Relaxed structures: P-4m2 Ga2AsP(100) [zincblende (110)] on Pnma Sb2S3(100)

2 cells of Ga2AsP(100) on 1 of Sb2S3(100), with [010] along [010]; the film is strained by +0.9% and −1.9% in the plane and +0.1% along its normal. The learned potential PET-MAD placed the film on the substrate, for up to three pairs of terminations. DFT then relaxed up to 6 Å on each side of the interface, with the rest of the substrate held and the rest of the film rigid, and the same atoms of each slab alone.

The strained slab of P-4m2 Ga2AsP(100) [zincblende (110)] alone (12 As, 24 Ga and 12 P atoms), relaxed in r2SCAN+rVV10:
48
Lattice="3.8389 0 0 0 11.2201 0 0 0 35.84" pbc="T T F"
P 1.002 5.138 6.937
P 1.002 10.747 6.936
Ga 2.921 0.688 7.489
Ga 2.921 6.299 7.488
Ga 1.006 3.969 9.005
Ga 1.006 9.579 9.004
As 2.924 2.505 9.053
As 2.924 8.115 9.052
Ga 2.928 1.052 11.02
P 1.007 5.284 11.007
Ga 2.928 6.662 11.02
P 1.007 10.893 11.007
As 2.926 2.496 12.966
Ga 1.007 3.955 12.964
As 2.926 8.106 12.966
Ga 1.007 9.565 12.964
Ga 2.929 1.064 14.924
P 1.009 5.3 14.922
Ga 2.929 6.674 14.924
P 1.009 10.911 14.922
As 2.926 2.496 16.882
Ga 1.007 3.955 16.88
As 2.926 8.106 16.882
Ga 1.007 9.565 16.88
Ga 2.929 1.064 18.84
P 1.009 5.3 18.838
Ga 2.929 6.674 18.84
P 1.009 10.911 18.838
As 2.926 2.496 20.798
Ga 1.007 3.955 20.796
As 2.926 8.106 20.798
Ga 1.007 9.565 20.796
Ga 2.929 1.064 22.756
P 1.009 5.3 22.754
Ga 2.929 6.674 22.756
P 1.009 10.911 22.754
As 2.927 2.463 24.742
Ga 1.009 3.938 24.682
As 2.927 8.073 24.742
Ga 1.009 9.548 24.682
P 1.006 5.303 26.631
P 1.006 10.913 26.631
Ga 2.928 1.067 26.782
Ga 2.928 6.677 26.782
Ga 1.001 3.539 28.158
Ga 1.001 9.149 28.158
As 2.92 2.331 28.904
As 2.92 7.941 28.904

The interface (12 As, 24 Ga, 12 P, 24 S and 16 Sb atoms), relaxed in r2SCAN+rVV10:
88
Lattice="3.8389 0 0 0 11.2201 0 0 0 60.48" pbc="T T F"
S 0.951 2.081 7.134
Sb 2.872 0.428 7.823
S 2.871 4.945 7.874
S 0.956 9.772 8.95
Sb 0.952 3.829 9.062
Sb 2.875 7.598 9.811
S 2.874 1.307 10.094
S 0.954 6.249 10.845
Sb 0.949 10.801 11.186
S 2.873 9.023 11.862
S 0.96 3.47 12.864
Sb 2.879 5.224 13.516
S 2.879 0.681 13.788
S 0.96 6.979 14.637
Sb 0.96 1.948 14.882
Sb 2.879 9.272 15.537
S 2.879 4.241 15.782
S 0.96 10.539 16.631
Sb 0.96 5.997 16.902
S 2.879 7.751 17.555
S 0.96 2.14 18.586
Sb 2.879 0.387 19.238
S 2.879 4.929 19.51
S 0.96 9.851 20.358
Sb 0.96 3.662 20.603
Sb 2.879 7.558 21.259
S 2.879 1.369 21.504
S 0.96 6.291 22.352
Sb 0.96 10.834 22.624
S 2.879 9.08 23.276
S 0.966 3.589 24.381
S 2.885 0.75 25.225
Sb 2.903 5.434 25.185
Sb 0.967 2.234 26.41
S 0.967 6.968 26.359
Sb 2.884 9.833 26.617
S 2.887 4.069 27.289
S 0.964 10.516 28.087
Sb 0.965 5.926 28.727
S 2.884 7.407 29.656
As 0.963 10.295 31.407
As 0.964 4.678 31.471
Ga 2.883 6.113 31.821
Ga 2.883 0.273 32.153
Ga 0.964 3.397 33.549
Ga 0.964 9.02 33.52
P 2.883 7.649 33.609
P 2.883 2.036 33.66
As 0.964 4.83 35.539
As 0.964 10.419 35.545
Ga 2.883 0.669 35.608
Ga 2.883 6.305 35.563
P 2.883 2.032 37.524
Ga 0.965 3.406 37.526
P 2.883 7.643 37.524
Ga 0.965 9.016 37.526
Ga 2.882 0.687 39.482
As 0.962 4.838 39.484
Ga 2.882 6.297 39.482
As 0.962 10.448 39.484
P 2.883 2.032 41.44
Ga 0.965 3.406 41.442
P 2.883 7.643 41.44
Ga 0.965 9.016 41.442
Ga 2.882 0.687 43.398
As 0.962 4.838 43.4
Ga 2.882 6.297 43.398
As 0.962 10.448 43.4
P 2.883 2.032 45.356
Ga 0.965 3.406 45.358
P 2.883 7.643 45.356
Ga 0.965 9.016 45.358
Ga 2.882 0.687 47.315
As 0.962 4.838 47.316
Ga 2.882 6.297 47.315
As 0.962 10.448 47.316
P 2.881 2.013 49.272
Ga 0.964 3.39 49.261
P 2.881 7.623 49.272
Ga 0.964 9 49.261
As 0.96 4.848 51.227
As 0.96 10.458 51.227
Ga 2.881 0.703 51.275
Ga 2.881 6.313 51.275
Ga 0.958 3.03 52.793
Ga 0.958 8.64 52.793
P 2.877 1.871 53.345
P 2.877 7.481 53.345

The strained slab of P-4m2 Ga2AsP(100) [zincblende (110)] alone (12 As, 24 Ga and 12 P atoms), relaxed in r2SCAN+rVV10:
48
Lattice="3.8389 0 0 0 11.2201 0 0 0 35.84" pbc="T T F"
As 0.959 4.666 6.93
As 0.96 10.275 6.93
Ga 2.879 0.258 7.688
Ga 2.878 5.868 7.688
Ga 0.962 3.401 9.052
Ga 0.962 9.011 9.053
P 2.881 2.026 9.2
P 2.881 7.636 9.2
As 0.962 4.798 11.091
As 0.962 10.408 11.091
Ga 2.882 0.665 11.156
Ga 2.881 6.275 11.156
P 2.881 2.02 13.084
Ga 0.963 3.394 13.086
P 2.881 7.63 13.084
Ga 0.963 9.004 13.086
Ga 2.88 0.675 15.042
As 0.96 4.826 15.044
Ga 2.88 6.285 15.042
As 0.96 10.436 15.044
P 2.881 2.02 17
Ga 0.963 3.394 17.002
P 2.881 7.63 17
Ga 0.963 9.004 17.002
Ga 2.88 0.675 18.958
As 0.96 4.826 18.96
Ga 2.88 6.285 18.958
As 0.96 10.436 18.96
P 2.881 2.02 20.916
Ga 0.963 3.394 20.918
P 2.881 7.63 20.916
Ga 0.963 9.004 20.918
Ga 2.88 0.675 22.874
As 0.96 4.826 22.876
Ga 2.88 6.285 22.874
As 0.96 10.436 22.876
P 2.88 2.001 24.831
Ga 0.962 3.378 24.82
P 2.88 7.611 24.831
Ga 0.962 8.988 24.82
Ga 2.879 0.691 26.835
As 0.958 4.836 26.787
Ga 2.879 6.301 26.835
As 0.958 10.446 26.787
Ga 0.957 3.018 28.353
Ga 0.957 8.628 28.353
P 2.875 1.859 28.905
P 2.875 7.469 28.905
